Relaxed crystal structures

Pd7ZnP2 (I4/mmm), relaxed in r2SCAN:
{"group": "I4/mmm", "cell": {"a": 3.931, "c": 19.288}, "sites": [["Pd", "2a", 0, 0, 0], ["Pd", "4d", 0, 0.5, 0.25], ["Pd", "8g", 0, 0.5, 0.1024], ["Zn", "2b", 0, 0, 0.5], ["P", "4e", 0, 0, 0.1698]]}

Pd5Zn2P (Pmc21), no spin, relaxed in r2SCAN:
{"group": "Pmc2_1", "cell": {"a": 3.929, "b": 10.254, "c": 5.699}, "sites": [["Pd", "2a", 0, 0.0267, 0], ["Pd", "2a", 0, 0.2478, 0.353], ["Pd", "2a", 0, 0.4673, 0.7697], ["Pd", "2b", 0.5, 0.1665, 0.7086], ["Pd", "2b", 0.5, 0.3543, 0.0587], ["Zn", "2b", 0.5, 0.0884, 0.2765], ["Zn", "2b", 0.5, 0.3979, 0.4989], ["P", "2a", 0, 0.2491, 0.917]]}
